Relaxed point defects in Bi2TeO6 (Cmce)

Each is one defect in a periodic cell, named by the atoms that it adds and removes. Nearby atoms may have rearranged, and its site needn't be the most stable one. Unless it was free, the lattice is the bulk crystal's, which may come from another functional.

Po in place of one Bi atom (Bi15O48PoTe8, charge +1), loosely relaxed in r2SCAN:
72
Lattice="2.6933 -8.3323 5.3858 2.6933 -8.3323 -5.3858 8.0799 8.3323 0" pbc="T T T"
Te 10.771 -0.001 -5.373
Bi 5.439 -5.478 -5.336
O 9.183 -0.421 -4.293
O 4.016 -4.217 -4.024
O 6.717 -4.178 -4.034
O 3.796 -8.773 -3.788
O 5.253 -6.504 -3.088
O 8.024 1.832 -3.088
Bi 8.084 -5.455 -2.763
Po 2.715 -5.336 -2.809
Te 5.376 -8.333 -2.692
Te 8.077 0.002 -2.695
Bi 5.413 -2.856 -2.612
Bi 10.747 -2.882 -2.622
O 5.45 -10.17 -2.311
O 8.136 -1.83 -2.305
O 6.957 -7.912 -1.602
O 4.267 0.409 -1.592
O 9.673 0.415 -1.61
O 1.386 -4.19 -1.401
O 4.001 -4.19 -1.406
O 6.745 -12.482 -1.345
O 9.41 -4.16 -1.341
O 6.716 -4.137 -1.341
O 12.111 -4.145 -1.344
O 6.759 4.195 -1.338
O 4.28 -7.937 -1.088
O 9.659 -7.934 -1.098
O 6.965 0.409 -1.099
O 8.114 -10.165 -0.38
O 5.436 -1.836 -0.386
O 10.84 -1.829 -0.381
O 8.158 6.499 -0.396
Bi 5.387 -11.164 -0.147
Bi 2.688 -2.871 -0.068
Bi 8.075 -2.879 -0.061
Te 8.068 -8.333 -0.002
Bi 10.772 -5.478 0.05
Te 5.379 0 0.001
Te 10.768 0.006 -0.001
Bi 5.436 -5.481 0.097
Bi 8.09 2.852 0.095
O 2.617 -6.49 0.369
O 8.008 -6.497 0.374
O 5.302 1.834 0.379
O 5.318 -14.835 0.453
O 6.477 -8.72 1.096
O 3.785 -0.4 1.095
O 9.179 -0.388 1.092
O 1.349 -4.17 1.325
O 4.063 -4.177 1.32
O 9.466 -4.18 1.34
O 6.727 4.14 1.346
O 4.088 -12.548 1.368
O 6.764 -4.197 1.357
O 3.779 -8.71 1.609
O 9.178 -8.734 1.596
O 6.49 -0.404 1.595
O 5.308 -6.493 2.316
O 8.009 1.84 2.317
Bi 2.71 -5.453 2.594
Bi 8.126 -5.461 2.623
Te 5.374 -8.33 2.698
Te 8.079 0.007 2.693
Bi 5.407 -2.885 2.758
Bi 10.751 -2.845 2.774
O 5.425 -10.157 3.085
O 8.179 -1.825 3.076
O 9.66 0.433 3.813
O 6.754 -4.162 4.035
O 4.268 -7.898 4.303
Bi 8.075 -2.884 5.318

Po in place of one Bi atom (Bi15O48PoTe8, charge +1), relaxed in HSE06:
72
Lattice="2.6933 -8.3323 5.3858 2.6933 -8.3323 -5.3858 8.0799 8.3323 0" pbc="T T T"
Te 10.771 0.002 -5.371
Bi 5.434 -5.472 -5.322
O 9.201 -0.417 -4.271
O 4.012 -4.215 -4.019
O 6.717 -4.177 -4.034
O 3.815 -8.765 -3.808
O 5.263 -6.507 -3.087
O 8.027 1.821 -3.09
Bi 8.082 -5.449 -2.773
Po 2.719 -5.313 -2.823
Te 5.372 -8.327 -2.694
Te 8.079 -0.001 -2.695
Bi 5.421 -2.861 -2.596
Bi 10.746 -2.888 -2.608
O 5.448 -10.159 -2.309
O 8.119 -1.826 -2.306
O 6.938 -7.926 -1.582
O 4.248 0.4 -1.572
O 9.654 0.397 -1.59
O 1.395 -4.191 -1.412
O 3.997 -4.188 -1.416
O 6.747 -12.48 -1.347
O 9.412 -4.163 -1.343
O 6.717 -4.139 -1.336
O 12.111 -4.144 -1.348
O 6.759 4.192 -1.337
O 4.264 -7.953 -1.107
O 9.639 -7.946 -1.119
O 6.946 0.397 -1.119
O 8.105 -10.157 -0.382
O 5.428 -1.828 -0.386
O 10.836 -1.822 -0.375
O 8.151 6.509 -0.4
Bi 5.387 -11.169 -0.173
Bi 2.69 -2.882 -0.083
Bi 8.084 -2.889 -0.074
Te 8.067 -8.332 -0.001
Te 5.378 0 0.001
Te 10.767 0.007 -0.002
Bi 5.432 -5.479 0.111
Bi 10.775 -5.466 0.065
Bi 8.09 2.861 0.104
O 2.622 -6.497 0.369
O 8.012 -6.503 0.373
O 5.306 1.827 0.381
O 5.32 -14.843 0.46
O 6.492 -8.704 1.115
O 3.805 -0.387 1.117
O 9.197 -0.375 1.114
O 1.348 -4.17 1.323
O 4.062 -4.175 1.317
O 9.465 -4.181 1.341
O 6.727 4.138 1.347
O 4.094 -12.55 1.375
O 6.764 -4.199 1.357
O 3.795 -8.698 1.59
O 9.193 -8.722 1.577
O 6.508 -0.392 1.576
O 5.313 -6.496 2.314
O 8.012 1.831 2.311
Bi 8.132 -5.457 2.612
Bi 2.714 -5.447 2.579
Te 5.372 -8.324 2.697
Te 8.079 0.005 2.695
Bi 5.41 -2.897 2.772
Bi 10.747 -2.855 2.792
O 5.422 -10.143 3.086
O 8.169 -1.82 3.076
O 9.641 0.422 3.833
O 6.755 -4.166 4.038
O 4.248 -7.907 4.283
Bi 8.082 -2.89 5.308
